Relaxed structures: amorphous Si51La36Al13 oxide

A learned potential made each cell by melting and quenching, and DFT then relaxed it at 0 K.

A cell of the glass, with its volume free (Al5La13O63Si18), relaxed in r2SCAN+rVV10:
99
Lattice="11.0887 0 0 0 11.0887 0 0 0 11.0887" pbc="T T T"
Si 3.346 9.004 0.222
O 2.183 5.416 0.297
O 10.733 0.336 0.386
Si 7.243 1.001 0.36
O 9.115 4.98 0.412
Si 1.374 6.796 0.426
Si 10.087 1.791 0.835
O 2.362 7.957 0.939
La 8.617 8.646 0.995
O 5.903 1.231 1.216
O 8.473 1.674 1.214
La 4.3 4.431 1.233
O 4.263 9.868 1.177
O 5.082 6.738 1.257
O 6.711 4.299 1.545
O 0.146 6.695 1.492
Si 8.123 5.095 1.702
Al 4.725 0.207 2.029
O 7.885 6.661 2.007
O 10.866 2.354 2.085
O 10.566 9.016 2.545
O 3.387 1.093 2.677
O 2.308 3.537 2.913
O 8.887 4.344 2.923
Si 0.139 7.592 2.907
O 7.413 9.061 3.137
O 1.714 7.655 3.323
La 7.286 2.657 3.39
O 4.822 3.276 3.368
Si 3.363 2.477 3.526
La 0.069 4.234 3.547
La 6.059 7.212 3.505
O 5.688 10.975 3.462
O 8.322 0.47 3.637
La 11.046 0.092 3.804
Si 7.191 10.454 3.918
O 10.53 6.679 4.028
O 4.166 8.326 4.277
Si 2.566 8.446 4.43
O 2.183 10.01 4.524
O 10.179 2.475 4.774
O 6.569 5.066 4.84
O 3.332 2.087 5.12
O 10.266 10.037 5.318
O 2.87 5.112 5.397
O 6.448 2.049 5.546
O 6.949 10.359 5.543
La 4.258 10.838 5.497
O 7.398 7.389 5.716
La 4.8 3.79 5.923
O 2.075 7.698 5.852
Si 7.417 5.787 6.043
La 9.903 8.054 6.037
Al 7.396 0.805 6.335
O 8.922 5.318 6.287
Si 10.261 2.195 6.359
Si 2.13 6.122 6.381
O 0.586 1.327 6.478
O 0.622 5.71 6.847
O 9.014 1.252 6.862
O 4.653 9.176 7.117
O 10.452 3.421 7.336
O 2.651 10.98 7.314
O 6.457 5.65 7.39
Al 10.13 5.153 7.603
Si 1.54 0.952 7.717
O 8.525 9.414 7.714
O 2.963 6.232 7.804
O 6.587 0.562 7.893
La 6.595 8.4 7.871
O 0.328 8.712 7.964
La 2.695 8.736 8.156
O 5.735 3.178 8.268
O 9.699 6.833 8.32
O 2.378 2.25 8.41
O 0.591 0.41 8.939
Si 5.995 1.685 8.88
Al 6.495 4.696 8.878
La 9.262 10.955 8.998
Si 10.678 7.857 9.121
O 8.153 4.285 9.178
La 1.875 4.7 9.167
O 10.679 4.796 9.38
O 4.587 1.098 9.463
Si 3.281 1.99 9.828
O 5.499 5.62 10.017
O 0.859 7.111 9.969
O 7.094 1.86 10.067
Si 9.421 4.152 10.156
O 4.253 8.092 10.232
O 9.972 8.842 10.185
O 3.69 3.473 10.263
O 6.856 7.855 10.435
O 2.288 9.853 10.394
O 9.968 2.64 10.52
Al 1.168 0.124 10.594
Si 5.512 7.065 10.808
O 2.317 1.366 10.927
O 7.726 10.624 11.009

A cell of the glass, with its volume free (Al5La13O65Si19), relaxed in r2SCAN+rVV10:
102
Lattice="11.2898 0 0 0 11.2898 0 0 0 11.2898" pbc="T T T"
O 3.855 2.549 0.176
O 6.25 10.037 0.402
O 0.312 8.074 0.605
Si 4.705 3.787 0.794
La 9.971 2.784 0.94
O 3.878 5.2 0.866
O 7.539 5.437 1.029
Si 4.35 6.751 1.047
O 3.083 7.746 1.002
La 7.396 7.771 1.025
O 1.174 3.152 1.209
La 10.378 10.224 1.198
O 0.08 5.595 1.668
Si 6.115 10.74 1.843
O 6.836 0.891 1.856
La 2.791 1.011 1.852
Si 11.121 7.189 1.878
O 9.487 0.737 2.229
O 5.332 3.471 2.216
O 9.581 7.638 2.211
Si 0.938 4.307 2.279
O 5.239 7.038 2.394
O 1.159 10.318 2.355
O 4.649 10.683 2.468
Si 8.095 1.309 2.825
O 8.282 2.891 2.799
O 7.141 9.734 2.789
O 11.035 3.564 3.195
O 0.652 7.731 3.193
La 6.852 4.694 3.333
O 2.052 4.882 3.289
Si 0.991 9.335 3.658
O 2.848 1.791 3.809
La 4.481 8.725 3.951
O 7.861 0.547 4.237
O 9.084 5.149 4.212
O 10.913 9.709 4.432
Si 7.394 10.278 4.376
Si 10.28 4.138 4.518
O 7.014 6.983 4.53
O 2.345 9.264 4.522
La 9.595 7.405 4.838
Si 1.807 5.221 4.878
O 5.955 10.202 5.058
O 0.139 5.187 5.163
O 8.433 9.436 5.246
O 2.467 6.583 5.301
Al 3.067 2.393 5.384
O 10.019 2.892 5.537
O 5.398 5.094 5.462
O 7.15 3.262 5.74
O 2.21 3.905 5.741
Si 6.134 6.571 5.814
O 4.635 2.549 6.138
O 5.037 7.677 6.263
Si 5.719 3.716 6.373
O 2.2 1.504 6.649
Al 8.524 2.503 6.566
La 10.184 10.588 6.602
O 11.182 8.004 6.725
O 3.791 10.445 6.773
O 8.407 0.805 6.946
La 2.436 8.258 6.858
O 1.204 10.361 7.044
O 7.034 6.226 7.117
Si 2.497 0.007 7.205
O 9.532 6.103 7.204
La 0.409 3.309 7.448
La 6.391 10.536 7.402
O 8.955 3.617 7.848
Si 10.746 6.918 7.84
O 5.732 4.029 7.959
Al 8.219 5.187 7.987
O 0.678 5.833 8.09
O 8.437 9.263 8.139
O 3.234 6.429 8.362
O 11.246 1.356 8.549
O 2.716 0.279 8.836
O 2.236 3.952 8.893
La 5.451 6.86 8.859
Si 2.053 5.555 9.039
O 5.448 9.154 9.092
La 4.364 2.479 9.152
O 10.301 7.621 9.23
O 10.534 10.215 9.221
O 5.629 0.551 9.265
Si 9.408 8.999 9.391
O 7.602 5.645 9.623
Si 11.031 0.382 9.782
O 2.121 8.986 9.783
Si 2.417 10.551 10.08
Al 5.271 10.432 10.278
O 1.699 6.154 10.463
O 1.073 11.249 10.746
O 8.454 3.453 10.816
O 5.818 4.042 10.836
Si 7.383 4.618 10.906
O 8.851 9.019 10.903
O 10.06 0.819 10.97
O 5.425 7.088 11.15
Al 1.837 7.763 11.066
O 3.682 10.744 11.05

A cell of the glass, with its volume free (Al4La14O65Si19), relaxed in r2SCAN+rVV10:
102
Lattice="11.3268 0 0 0 11.3268 0 0 0 11.3268" pbc="T T T"
Si 8.741 4.019 0.143
Al 10.18 6.859 0.105
Si 6.123 5.358 0.318
La 6.904 8.839 0.333
Si 9.263 0.271 0.4
La 2.767 3.964 0.482
O 7.187 4.082 0.598
O 10.699 0.994 0.725
O 8.079 1.308 0.667
Si 11.177 2.588 0.818
O 3.046 8.184 0.796
O 5.428 10.536 0.831
La 3.197 10.597 0.867
O 6.76 6.647 0.997
O 9.756 3.352 1.23
O 4.832 4.915 1.197
O 8.831 10.373 1.412
O 3.746 1.597 1.537
O 10.715 6.804 1.718
O 0.916 2.746 2.018
O 6.011 2.396 2.539
O 1.678 5.606 2.678
O 7.596 8.667 2.882
Si 4.48 1.979 2.965
Si 0.276 6.416 2.989
O 2.966 9.86 3.019
Si 8.642 9.932 2.997
La 8.208 1.932 3.099
La 3.189 7.578 3.193
O 8.245 4.21 3.326
La 6.063 4.913 3.271
O 10.087 9.514 3.418
O 3.789 3.335 3.616
O 5.513 7.267 3.658
O 0.758 7.757 3.813
O 7.934 11.076 3.86
O 10.772 5.41 3.983
O 4.555 0.898 4.176
La 1.235 3.507 4.244
Si 6.91 7.906 4.193
Al 9.077 5.276 4.412
O 7.877 6.602 4.567
Al 11.112 8.993 4.663
O 10.285 1.778 5.08
La 3.121 10.586 5.13
O 0.434 10.584 5.255
O 7.458 1.985 5.518
O 5.869 4.721 5.523
O 3.112 8.219 5.459
O 6.778 8.855 5.471
O 2.216 1.589 5.603
O 8.94 4.454 5.942
O 10.206 8.113 5.853
Si 10.734 0.387 5.952
O 2.702 4.582 5.975
Al 8.985 2.707 6.056
La 4.697 2.872 6.068
La 7.201 11.021 6.314
O 9.385 11.044 6.435
O 0.334 3.749 6.663
La 7.148 5.868 6.972
O 4.965 0.717 7.239
Si 1.777 1.329 7.155
Si 1.802 4.083 7.246
La 3.228 6.805 7.192
O 0.221 0.965 7.265
Si 10.217 7.817 7.405
O 2.551 0 7.72
O 9.114 2.537 7.783
O 9.482 6.44 7.848
O 5.48 7.342 7.8
O 2.366 2.66 7.92
O 4.533 4.696 7.901
O 0.505 7.774 7.857
O 4.47 9.65 8.092
O 9.579 9.016 8.325
O 6.767 3.638 8.443
O 1.623 5.217 8.358
Si 4.087 11.239 8.355
La 10.659 4.563 8.803
Si 5.506 8.595 8.813
Si 7.921 2.487 8.861
O 7.139 1.169 9.213
Si 5.338 4.218 9.183
O 6.877 9.232 9.281
Si 0.839 7.94 9.446
O 2.45 8.042 9.494
O 4.063 0.253 9.915
Si 9.874 9.403 9.859
O 5.99 5.473 10.03
O 0.196 9.331 10.025
O 8.81 3.157 10.09
O 4.641 3.213 10.22
O 0.175 6.719 10.263
O 4.841 8.067 10.263
O 9.35 10.869 10.281
O 3.188 5.879 10.699
Si 3.391 7.441 10.742
O 0.467 3.274 10.815
O 9.281 8.288 10.902
O 9.308 5.43 10.959
La 5.833 1.358 11.241

A cell of the glass, with its volume free (Al5La13O65Si19), relaxed in r2SCAN+rVV10:
102
Lattice="11.3331 0 0 0 11.3331 0 0 0 11.3331" pbc="T T T"
O 9.132 5.719 0.01
O 0.536 5.427 0.113
La 5.354 2.763 0.23
Si 1.885 1.456 0.288
Si 5.011 8.98 0.505
O 9.612 1.189 0.554
La 7.892 11.126 0.567
O 0.613 2.398 0.68
O 7.16 4.314 0.678
O 4.998 7.321 0.697
Si 3.5 6.676 0.818
O 0.503 9.536 0.891
O 2.245 0.207 1.201
O 3.684 5.116 1.248
Si 10.365 8.964 1.186
Si 8.597 4.718 1.257
O 10.58 7.32 1.306
Si 10.499 2.172 1.457
O 9.768 3.665 1.491
O 2.525 7.534 1.723
O 4.757 9.569 2.012
O 9.476 9.617 2.299
O 4.667 2.993 2.535
O 7.202 1.163 2.708
O 8.378 5.524 2.671
Si 3.783 4.322 2.756
La 0.937 6.156 2.95
La 2.115 9.824 2.928
O 10.775 1.775 2.966
O 2.304 4.359 3.307
Si 5.498 9.31 3.448
O 6.998 9.93 3.418
O 0.602 8.327 3.604
O 4.861 5.199 3.687
O 5.516 7.733 3.781
Si 7.527 0.108 3.898
Si 8.548 5.938 4.24
La 6.412 2.925 4.316
O 9.066 11.319 4.31
O 3.013 6.981 4.39
Si 4.579 6.594 4.505
O 4.55 10.111 4.468
Al 10.393 1.343 4.606
O 10.187 5.797 4.592
O 8.199 7.447 4.641
La 9.943 9.183 4.609
O 0.197 11.196 4.886
O 8.795 2.26 5.108
O 6.548 0.517 5.158
O 7.685 4.914 5.196
O 2.551 1.069 5.504
O 2.141 9.813 5.664
O 4.523 2.863 5.783
O 11.301 2.213 5.894
Al 5.341 10.774 5.903
Si 1.441 11.255 5.941
O 5.011 6.438 6.052
Si 10.558 6.171 6.214
O 11.135 7.663 6.278
La 2.091 7.692 6.39
Si 3.648 1.718 6.507
O 0.366 5.116 6.644
Si 8.601 2.178 6.712
O 8.607 9.601 6.67
O 7.149 2.945 6.938
La 7.109 7.681 6.869
Al 11.222 3.458 7.049
Al 8.104 4.629 7.012
O 9.187 6.059 7.026
O 5.78 9.521 6.999
O 4.565 0.49 7.071
O 9.078 0.793 7.409
O 9.45 3.46 7.392
O 1.182 0.094 7.553
La 4.876 4.479 7.588
O 3.003 2.355 7.88
Si 8.863 10.574 7.924
O 6.939 5.412 8.078
O 2.978 5.907 8.207
Al 1.488 1.552 8.459
O 0.623 3.064 8.609
O 2.648 8.46 8.622
O 10.14 9.757 8.736
Si 3.513 7.17 9.111
O 5.097 7.419 9.052
O 7.765 10.667 9.099
O 8.194 7.79 9.167
La 5.489 10.504 9.164
Si 9.522 8.523 9.648
O 4.906 4.434 9.902
O 10.739 7.401 9.957
O 1.594 0.828 10.077
La 2.082 4.343 10.084
La 1.551 9.829 10.238
La 6.702 6.193 10.303
O 2.946 6.689 10.603
O 6.034 0.781 10.801
O 3.831 9.519 10.882
O 9.414 9.176 11.157
O 6.44 9.263 11.209
O 3.025 2.56 11.256
Si 10.635 6.403 11.27

A cell of the glass, with its volume free (Al5La13O63Si18), relaxed in r2SCAN+rVV10:
99
Lattice="11.2309 0 0 0 11.2309 0 0 0 11.2309" pbc="T T T"
O 0.103 6.669 0.14
Al 9.556 9.426 0.14
O 7.573 2.025 0.336
Si 3.719 1.751 0.697
O 2.888 3.103 0.712
Si 7.996 0.509 0.784
O 6.29 5.154 0.83
O 4.724 7.749 0.759
O 10.949 10.238 0.857
La 4.004 5.347 0.984
Si 10.757 0.58 1.127
O 8.831 8.258 1.221
O 2.878 0.48 1.413
O 6.747 11.127 1.59
O 5.011 1.928 1.709
Si 0.678 6.543 1.679
O 2.19 7.089 1.816
O 9.243 0.715 1.886
O 0.689 4.933 1.973
O 0.493 1.16 2.344
O 8.66 5.923 2.257
La 7.329 3.998 2.508
Si 5.839 0.821 2.564
Si 9.222 7.396 2.561
La 3.631 8.734 2.646
Si 2.068 0.922 2.743
O 10.868 7.305 2.697
O 4.468 4.588 3.367
O 4.893 10.997 3.359
O 6.809 1.685 3.524
O 2.514 2.269 3.46
O 5.035 7.218 3.471
La 0.211 3.408 3.65
O 8.636 8.099 3.897
O 2.069 10.978 3.894
O 9.172 3.159 3.973
Si 5.116 5.823 4.258
O 6.632 5.215 4.544
La 8.823 0.993 4.632
O 2.262 8.104 4.692
O 7.042 10.026 4.943
Al 5.416 10.698 5.018
O 0.044 1.082 5.104
La 3.871 3.066 5.246
Si 1.469 0.357 5.337
O 1.602 4.028 5.307
Si 8.101 8.803 5.274
O 4.238 9.565 5.632
O 4.297 5.912 5.678
O 5.337 0.97 5.857
Si 2.709 9.092 5.868
O 9.367 9.552 5.98
O 2.424 1.38 6.134
La 1.779 6.165 6.118
O 7.415 7.661 6.213
O 1.483 10.177 6.222
La 8.201 5.084 6.257
O 10.588 5.516 6.432
O 9.467 2.962 6.826
O 7.943 0.914 6.993
Al 6.225 1.231 7.317
La 0.802 2.777 7.334
O 2.777 8.219 7.252
La 5.408 7.469 7.414
O 5.94 2.956 7.483
O 2.768 4.656 7.597
Si 9.147 1.699 7.776
O 6.262 5.446 7.816
O 10.487 0.779 7.869
La 10.565 9.733 7.894
Si 10.482 5.681 8.076
O 0.25 6.953 8.346
O 8.948 5.919 8.483
Si 5.913 4.097 8.628
O 5.901 0.297 8.702
O 3.444 10.605 8.742
O 11.1 4.391 8.818
Al 2.784 9.025 8.865
Si 2.934 4.266 9.165
O 8.757 2.084 9.276
O 2.083 2.877 9.271
O 4.029 7.951 9.444
O 4.551 4.155 9.491
O 1.229 9.04 9.547
Si 4.661 11.162 9.638
O 7.08 3.937 9.737
O 6.489 7.775 9.866
O 9.91 8.535 9.909
Al 0.248 7.678 9.971
O 2.409 5.298 10.293
Si 8.226 3.029 10.446
O 4.248 1.232 10.509
Si 5.158 8.364 10.579
O 5.095 9.993 10.707
La 8.013 6.281 10.904
O 8.5 10.736 10.892
La 0.533 3.76 11.002
O 10.899 1.619 11.177
O 9.172 4.07 11.213

A cell of the glass, with its volume free (Al5La13O65Si19), relaxed in r2SCAN+rVV10:
102
Lattice="11.2873 0 0 0 11.2873 0 0 0 11.2873" pbc="T T T"
O 2.168 6.723 0.037
O 8.366 1.231 0.113
Si 2.676 8.262 0.069
O 8.851 10.078 0.138
O 8.539 3.811 0.225
Si 9.442 2.443 0.498
O 6.281 10.767 0.49
O 4.135 2.374 0.654
O 0.776 0.039 0.778
Si 9.445 8.691 0.799
Si 7.805 11.186 0.852
O 11.013 8.891 1.019
O 0.281 5.294 1.07
O 7.208 6.234 1.144
O 2.264 9.062 1.452
La 5.833 8.363 1.586
Si 0.882 9.942 1.565
O 1.666 3.095 1.913
O 9.778 2.579 2.071
O 8.521 8.498 2.101
Si 1.088 4.552 2.267
O 8.046 11.27 2.422
O 4.274 7.194 2.637
La 8.697 5.028 2.662
O 2.497 5.289 2.743
La 4.008 3.17 2.762
O 0.528 10.137 3.163
O 7.038 3.899 3.364
O 0.01 4.797 3.427
Si 3.087 6.63 3.503
O 5.912 9.961 3.539
La 10.221 0.904 3.726
Al 8.853 8.457 3.794
O 1.937 7.63 4.011
Al 7.356 11.026 4.144
O 10.373 7.801 4.175
Al 0.547 8.704 4.239
O 7.535 7.423 4.327
O 5.404 2.198 4.496
O 8.079 1.336 4.561
O 8.781 10.014 4.584
O 2.942 2.148 4.706
Al 7.082 2.779 4.699
O 3.71 6.021 4.908
O 11.059 2.864 5.045
Si 11.019 4.538 5.021
Si 5.208 9.895 5.038
O 9.443 4.916 5.103
O 3.64 10.133 5.198
O 5.332 8.32 5.646
Si 4.253 2.316 5.658
Si 6.696 7.377 5.693
O 6.351 10.836 5.742
O 6.187 5.815 5.872
O 0.771 9.281 5.886
O 0.832 5.092 6.022
O 11.006 0.63 6.111
Si 4.629 5.449 6.135
O 4.261 3.885 6.246
O 7.148 3.153 6.383
La 2.174 0.221 6.481
La 2.581 7.965 6.456
Si 11.103 2.197 6.59
La 9.562 9.185 6.838
O 4.346 1.326 6.894
O 7.427 7.809 7.055
O 1.298 2.39 7.248
La 8.585 4.75 7.338
O 9.997 2.909 7.476
O 4.098 6.189 7.468
O 10.02 6.826 7.629
La 6.945 1.158 7.717
La 2.148 4.473 7.956
O 1.401 6.96 8.119
O 3.212 9.69 8.08
O 8.871 11.017 8.1
Si 11.177 7.318 8.649
La 5.51 8.308 8.722
O 10.84 8.928 8.825
O 5.958 10.4 8.941
O 1.414 0.145 9
O 7.727 3.164 9.023
Si 2.536 10.33 9.427
O 3.606 3.128 9.505
La 10.38 11.167 9.707
O 7.719 5.607 9.837
O 5.714 1.558 9.941
O 11.119 6.46 10.034
O 1.419 4.38 10.2
O 1.848 9.099 10.232
Si 7.435 4.036 10.304
Al 5.316 11.199 10.34
O 3.564 11.132 10.408
Si 4.819 2.795 10.492
O 6.789 7.988 10.557
O 10.673 2.163 10.793
O 5.897 3.987 10.832
Si 0.936 5.729 10.92
La 1.802 2.036 10.96
Si 7.722 6.766 10.997
O 4.25 8.348 11.042
O 9.206 7.4 11.173
